Relaxed surfaces of Na3CdO4 (R3m)

Miller indices refer to the conventional cell with roughly a = 3.6 Å, c = 54.0 Å. A slab's termination, or an adsorbate's site, needn't be the most stable one. Unless it was free, the lattice is the bulk crystal's, which may come from another functional.

A (0001) slab (4 Cd, 12 Na and 16 O atoms), relaxed in r2SCAN with the first 14 atoms held:
32
Lattice="3.6243 0 0 0 6.2775 0 0 0 31.2797" pbc="T T F"
Na 0 2.092 12.618
Na 1.812 5.231 12.618
O 1.812 1.046 13.949
O 0 4.185 13.949
Na 0 0 14.703
Na 1.812 3.139 14.703
O 1.812 1.046 15.498
O 0 4.185 15.498
Na 0 2.092 16.799
Na 1.812 5.231 16.799
O 0 0 18.142
O 1.812 3.139 18.142
Na 1.812 1.046 18.901
Na 0 4.185 18.901
Cd 3.623 0.001 7.521
Cd 1.813 3.14 7.521
O 1.811 1.047 8.028
O 0.001 4.186 8.028
Cd 1.812 1.047 10.28
Cd 0 4.186 10.28
O 0 0.001 11.072
O 1.812 3.14 11.072
O 0 0.001 19.682
O 1.812 3.139 19.682
Na 0.008 2.095 21.053
Na 1.804 5.234 21.053
O 2.029 1.081 22.333
O 3.408 4.219 22.333
O 2.583 1.13 23.655
Na 1.005 2.778 23.69
O 2.854 4.269 23.655
Na 0.807 5.917 23.69

A (11-20) slab (12 Cd, 36 Na and 48 O atoms), relaxed in r2SCAN:
96
Lattice="6.2775 0 0 2.0925 18.0412 0 0 0 23.8807" pbc="T T F"
Na 1.543 11.185 6.602
Na 6.583 6.131 7.093
Na 1.783 2.012 7.185
O 2.322 7.007 7.283
O 5.991 9.932 7.294
O 2.188 13.368 7.295
O 5.969 1.397 7.407
O 2.35 5.492 7.418
Na 4.128 8.448 7.411
O 6.067 2.911 7.466
Na 4.175 4.181 7.546
O 5.901 11.423 7.544
Na 6.286 17.922 7.629
Cd 2.606 15.416 7.73
Cd 4.079 12.585 7.828
O 4.272 16.667 7.756
O 2.762 10.834 8.635
Na 1.111 8.515 8.704
O 5.437 7.115 8.891
O 2.972 1.334 9.04
O 2.985 2.87 9.025
O 5.405 5.579 8.981
Na 0.944 0.062 9.105
Na 1.071 4.188 9.099
Cd 7.268 12.735 9.093
O 7.466 16.464 9.145
Na 3.267 6.404 9.234
O 3.127 9.463 9.198
Na 5.083 2.115 9.295
Na 5.138 10.376 9.345
O 5.253 13.538 9.409
Cd 5.373 15.718 9.369
Na 6.423 6.368 10.841
O 2.236 13.454 10.794
Na 2.058 2.108 10.941
Na 2.105 10.518 10.855
Cd 2.241 15.667 10.953
O 6.214 1.342 11.071
O 6.225 2.889 11.081
Na 4.224 4.256 11.114
O 2.248 5.533 11.116
O 2.262 7.07 11.139
Na 4.229 8.379 11.146
O 6.271 9.727 11.135
O 6.244 11.263 11.112
O 4.298 16.499 11.192
Na 6.294 18.006 11.161
Cd 4.307 12.881 11.276
Cd 7.445 12.881 12.605
O 5.401 7.07 12.741
Na 1.09 8.379 12.734
O 3.132 9.727 12.745
O 7.437 16.499 12.689
Na 3.155 18.006 12.719
O 3.076 1.342 12.81
O 3.086 2.889 12.8
Na 1.085 4.256 12.767
O 5.387 5.533 12.765
O 3.105 11.263 12.768
Na 5.197 2.108 12.94
Cd 5.38 15.667 12.927
Na 3.284 6.368 13.04
Na 5.243 10.518 13.026
O 5.375 13.454 13.086
Na 2 10.376 14.536
O 2.115 13.538 14.472
Cd 2.234 15.718 14.512
Na 1.945 2.115 14.586
Na 6.406 6.404 14.646
O 6.266 9.463 14.683
O 4.327 16.464 14.736
Na 4.083 0.062 14.775
O 6.111 1.334 14.841
Na 4.21 4.188 14.782
Cd 4.13 12.735 14.788
O 6.124 2.87 14.856
O 2.267 5.579 14.9
O 2.298 7.115 14.99
Na 4.249 8.515 15.177
O 5.901 10.834 15.245
Cd 7.218 12.585 16.052
O 7.41 16.667 16.125
Cd 5.744 15.416 16.151
Na 1.036 4.181 16.335
O 2.763 11.423 16.337
Na 3.147 17.922 16.252
O 2.928 2.911 16.415
O 2.83 1.397 16.473
O 5.489 5.492 16.462
Na 0.989 8.448 16.47
O 5.461 7.007 16.598
O 2.852 9.932 16.587
O 5.327 13.368 16.586
Na 4.922 2.012 16.695
Na 3.445 6.131 16.787
Na 4.681 11.185 17.279

A (0001) slab (4 Cd, 12 Na and 16 O atoms), relaxed in r2SCAN with the first 20 atoms held:
32
Lattice="3.6243 0 0 0 6.2775 0 0 0 32.8612" pbc="T T F"
Na 0 0 11.591
Na 1.812 3.139 11.591
O 1.812 1.046 12.934
O 0 4.185 12.934
Na 0 2.092 13.693
Na 1.812 5.231 13.693
O 1.812 1.046 14.483
O 0 4.185 14.483
Na 0 0 15.788
Na 1.812 3.139 15.788
O 0 2.092 17.117
O 1.812 5.231 17.117
Na 1.812 1.046 17.933
Na 0 4.185 17.933
O 0 2.092 18.662
O 1.812 5.231 18.662
Cd 0 0 20.243
Cd 1.812 3.139 20.243
O 1.812 1.046 20.957
O 0 4.185 20.957
Na 0 0.062 7.786
O 1.812 5.321 8.609
O 0 1.979 8.837
Na 0 4.075 9.305
Na 1.812 1.119 9.631
O 1.812 5.234 10.147
O 0 2.091 10.378
Cd 1.812 0.917 23.087
Cd 0 4.23 23.208
O 0 0.032 23.926
O 1.812 3.017 23.992
Na 0 2.025 25.074

A (10-11) slab (8 Cd, 24 Na and 32 O atoms), relaxed in r2SCAN with the first 27 atoms held:
64
Lattice="3.6243 0 0 -1.8121 18.0716 0 0 0 28.6414" pbc="T T F"
O 0 5.752 11.632
Na 0 2.318 11.831
O 1.812 16.831 12.037
Cd 1.812 13.109 12.253
Na 1.812 8.661 12.511
Na 1.812 4.472 12.754
Na 1.812 0.298 12.996
O 0 11.591 13.389
O 0 10.049 13.479
Na 0 6.63 13.677
O 0 3.234 13.874
O 0 1.687 13.964
Cd 1.812 16.116 14.175
O 1.812 13.943 14.301
Na 1.812 10.924 14.476
O 1.812 7.48 14.676
O 1.812 5.933 14.765
Na 1.812 2.5 14.964
O 0 17.013 15.171
Cd 0 13.291 15.387
Na 0 8.843 15.645
Na 0 4.654 15.888
Na 0 0.479 16.13
O 1.812 11.773 16.523
O 1.812 10.231 16.612
Na 1.812 6.812 16.81
O 1.812 3.415 17.007
Na 0 6.251 7.355
O 1.812 13.496 8.222
O 1.812 7.086 8.334
O 1.812 5.535 8.435
Cd 1.812 15.538 8.532
Cd 0 12.722 9.133
O 0 16.654 9.083
Na 0 8.558 9.362
Na 0 4.232 9.649
Na 0 0.196 9.92
O 1.812 11.304 10.132
O 1.812 9.79 10.321
Na 1.812 6.462 10.491
O 1.812 3.054 10.699
O 1.812 1.536 10.765
O 0 13.717 11.207
Cd 0 15.88 11.192
Na 0 10.717 11.315
O 0 7.296 11.54
O 1.812 1.879 17.102
Cd 0 16.369 17.325
O 0 14.135 17.481
Na 0 11.012 17.637
O 0 7.72 17.876
O 0 6.189 18.017
Na 0 2.65 18.135
O 1.812 17.289 18.144
Cd 1.812 13.373 18.302
Na 1.812 8.893 18.761
Na 1.812 4.887 18.963
Na 1.812 0.538 19.111
O 0 12.073 19.638
O 0 10.528 19.841
O 0 3.601 20.197
O 0 2.045 20.299
Na 1.812 11.396 20.762
Na 1.812 2.853 21.226

A (10-14) slab (8 Cd, 24 Na and 32 O atoms), relaxed in r2SCAN with the first 30 atoms held:
64
Lattice="3.6243 0 0 0 18.5203 0 0 0 29.018" pbc="T T F"
O 0 6.321 11.658
Na 1.812 9.338 12.033
Na 0 2.971 12.435
O 0 12.374 12.402
Cd 1.812 16.967 12.411
O 0 10.87 12.751
O 1.812 14.846 12.903
Na 1.812 5.25 12.981
O 0 18.019 13.241
Na 0 7.534 13.525
Na 1.812 11.9 13.586
Na 1.812 1.177 13.926
Cd 0 14.388 14.083
O 0 4.219 14.294
O 1.812 8.54 14.366
O 0 2.71 14.644
O 1.812 7.031 14.716
Na 0 10.047 15.09
Na 1.812 3.681 15.493
O 1.812 13.083 15.46
Cd 0 17.676 15.468
O 1.812 11.579 15.809
Na 0 5.96 16.038
O 0 15.556 15.96
O 1.812 0.208 16.298
Na 1.812 8.243 16.583
Na 0 12.61 16.644
Na 0 1.886 16.983
Cd 1.812 15.097 17.141
O 1.812 4.928 17.351
Na 0 6.178 7.382
O 1.812 7.106 8.222
O 1.812 10.372 8.514
O 1.812 5.589 8.55
Na 0 8.832 9.017
Na 0 11.785 9.085
Na 0 4.507 9.939
O 1.812 10.546 9.933
O 0 13.906 9.913
Cd 0 15.995 9.896
O 1.812 17.203 10.202
Na 1.812 6.83 10.426
Na 0 0.558 10.857
Cd 1.812 13.411 11.142
O 1.812 3.468 11.163
O 0 7.82 11.307
O 1.812 1.988 11.497
O 0 9.252 17.485
O 1.812 3.434 17.698
O 0 7.771 17.848
Na 1.812 10.641 18.096
Cd 1.812 18.474 18.537
Na 0 4.366 18.6
O 0 13.71 18.64
O 0 12.194 18.909
Na 1.812 6.709 19.047
O 1.812 16.281 19.005
O 0 1.001 19.167
Na 1.812 13.116 19.846
Na 1.812 2.459 19.938
Cd 0 15.772 20.013
O 0 5.642 20.468
O 0 4.127 20.828
Na 1.812 5.084 21.63

A (0001) slab (6 Cd, 18 Na and 24 O atoms), relaxed in r2SCAN with the first 27 atoms held:
48
Lattice="6.2775 0 0 3.1387 5.4364 0 0 0 32.8612" pbc="T T F"
Cd 2.092 0 11.882
Cd 5.231 1.812 11.882
Cd 2.092 3.624 11.882
O 4.185 0 12.72
O 1.046 1.812 12.72
O 4.185 3.624 12.72
Na 0 0 14.199
Na 3.139 1.812 14.199
Na 6.277 3.624 14.199
O 2.092 0 15.531
O 5.231 1.812 15.531
O 2.092 3.624 15.531
Na 4.185 0 16.284
Na 1.046 1.812 16.284
Na 4.185 3.624 16.284
O 2.092 0 17.08
O 5.231 1.812 17.08
O 2.092 3.624 17.08
Na 0 0 18.381
Na 3.139 1.812 18.381
Na 6.277 3.624 18.381
O 4.185 0 19.723
O 1.046 1.812 19.723
O 4.185 3.624 19.723
Na 2.092 0 20.482
Na 5.231 1.812 20.482
Na 2.092 3.624 20.482
O 0 0 8.045
Cd 4.387 0 9.055
Cd 0.945 1.636 9.055
Cd 4.084 3.8 9.055
O 2.376 0 9.731
O 5.089 2.058 9.731
O 1.95 3.378 9.731
O 4.179 0.009 21.246
O 1.041 1.802 21.245
O 4.196 3.624 21.246
Na 3.079 1.915 22.68
Na 6.396 3.624 22.68
Na 3.079 5.333 22.68
O 2.093 0 23.914
O 5.231 1.813 23.914
O 2.093 3.625 23.924
Na 1.129 1.956 25.003
Na 4.02 3.625 25.001
Na 7.407 5.294 25.001
O 2.093 0.001 25.34
O 5.231 1.813 25.34
